Relaxed structures from a DFT study of a free-standing 1.04 nm diameter [100] nanowire of CoSi2 (Fm-3m); 36 atoms per repeat

They can include metastable forms, forms that only their symmetry keeps from distorting, and reference structures, such as a clean host or a free molecule. Many lattices were held, and may come from another functional.

A wire (12 Co and 24 Si atoms), relaxed in PBEsol:
36
Lattice="5.3132 0 0 0 21.6 0 0 -10.8 18.7062" pbc="T F F"
Co 5.252 5.189 5.41
Si 1.383 7.134 5.533
Si 1.396 3.375 5.631
Si 3.886 7.07 5.6
Si 3.82 3.446 5.687
Co 5.251 8.817 5.667
Si 1.238 5.328 7.136
Si 1.396 1.685 7.314
Si 1.37 8.953 7.346
Si 3.819 1.741 7.385
Si 4.19 5.334 7.413
Si 3.886 8.917 7.405
Co 2.665 6.935 7.635
Co 2.651 3.797 7.745
Co 5.251 1.458 9.128
Co 5.248 9.185 9.242
Si 1.238 3.184 9.272
Si 4.19 3.46 9.28
Co 0.373 5.344 9.297
Si 4.166 7.195 9.278
Si 1.266 7.465 9.266
Co 2.665 3.676 10.882
Co 2.656 6.948 10.907
Si 3.885 1.64 11.009
Si 1.383 1.573 11.072
Si 4.166 5.319 11.147
Si 1.382 9.008 11.149
Si 3.873 8.962 11.09
Si 1.266 5.306 11.418
Co 5.251 1.701 12.756
Co 5.249 8.858 12.824
Si 1.37 3.379 12.899
Si 3.886 3.438 12.863
Si 3.873 7.124 12.922
Si 1.382 7.182 12.968
Co 5.248 5.274 13.137

A wire (12 Co and 24 Si atoms), relaxed in PBEsol:
36
Lattice="5.3132 0 0 0 21.6 0 0 -10.8 18.7062" pbc="T F F"
Co 0 5.182 5.405
Si 1.399 7.095 5.556
Si 3.914 7.095 5.556
Si 1.443 3.406 5.666
Si 3.87 3.406 5.666
Co 0 8.821 5.662
Si 1.18 5.332 7.277
Si 4.133 5.332 7.277
Si 1.443 1.713 7.359
Si 3.87 1.713 7.359
Si 1.392 8.925 7.376
Si 3.921 8.925 7.376
Co 2.657 6.947 7.609
Co 2.657 3.792 7.745
Co 0 1.452 9.135
Co 0 9.187 9.229
Si 1.181 3.324 9.285
Si 4.133 3.324 9.285
Co 0 5.344 9.297
Si 1.214 7.314 9.272
Si 4.099 7.314 9.272
Co 2.657 3.656 10.901
Co 2.657 6.983 10.937
Si 1.399 1.603 11.048
Si 3.914 1.603 11.048
Si 1.4 8.988 11.103
Si 3.913 8.988 11.103
Si 1.214 5.319 11.267
Si 4.099 5.319 11.267
Co 0 1.709 12.773
Co 0 8.867 12.819
Si 1.392 3.423 12.878
Si 3.921 3.423 12.878
Si 1.4 7.151 12.941
Si 3.913 7.151 12.941
Co 0 5.277 13.14

A wire (12 Co and 24 Si atoms), relaxed in r2SCAN:
36
Lattice="5.3132 0 0 0 21.6 0 0 -10.8 18.7062" pbc="T F F"
Co 5.249 5.182 5.403
Si 1.39 7.135 5.537
Si 1.413 3.375 5.638
Si 3.883 7.072 5.6
Si 3.808 3.441 5.691
Co 5.252 8.821 5.666
Si 1.234 5.327 7.124
Si 1.413 1.692 7.314
Si 1.378 8.952 7.346
Si 3.808 1.746 7.381
Si 4.189 5.333 7.403
Si 3.883 8.919 7.403
Co 2.664 6.937 7.633
Co 2.647 3.803 7.75
Co 5.248 1.451 9.12
Co 5.244 9.193 9.243
Si 1.234 3.171 9.271
Si 4.188 3.45 9.279
Co 0.375 5.343 9.296
Si 4.166 7.202 9.278
Si 1.261 7.476 9.265
Co 2.664 3.673 10.884
Co 2.655 6.948 10.907
Si 3.883 1.64 11.011
Si 1.389 1.577 11.074
Si 1.39 8.999 11.15
Si 3.869 8.959 11.091
Si 4.166 5.318 11.154
Si 1.262 5.304 11.428
Co 5.252 1.701 12.761
Co 5.249 8.861 12.825
Si 1.378 3.379 12.898
Si 3.882 3.436 12.865
Si 3.869 7.125 12.919
Si 1.389 7.183 12.96
Co 5.244 5.276 13.144

A wire (12 Co and 24 Si atoms, net moment 4.1 μB), relaxed in r2SCAN:
36
Lattice="5.3132 0 0 0 21.6 0 0 -10.8 18.7062" pbc="T F F"
Co 5.255 5.221 5.406
Si 1.434 7.114 5.541
Si 1.418 3.388 5.634
Si 3.842 7.061 5.603
Si 3.816 3.448 5.688
Co 5.266 8.88 5.68
Si 1.224 5.316 7.143
Si 1.418 1.689 7.326
Si 3.816 1.742 7.386
Si 4.178 5.321 7.389
Si 3.822 8.941 7.447
Si 1.448 8.98 7.397
Co 2.659 6.92 7.637
Co 2.646 3.787 7.733
Co 5.254 1.454 9.156
Co 5.257 9.172 9.236
Si 1.225 3.189 9.261
Si 4.177 3.435 9.267
Co 0.329 5.328 9.281
Si 4.163 7.195 9.265
Si 1.243 7.431 9.26
Co 2.659 3.679 10.867
Co 2.658 6.925 10.884
Si 3.843 1.644 11
Si 1.432 1.582 11.053
Si 4.163 5.305 11.149
Si 1.434 8.999 11.109
Si 3.835 8.955 11.055
Si 1.242 5.3 11.385
Co 5.264 1.718 12.82
Co 5.258 8.864 12.836
Si 1.448 3.43 12.926
Si 3.821 3.482 12.888
Si 3.832 7.088 12.916
Si 1.436 7.142 12.959
Co 5.257 5.272 13.127
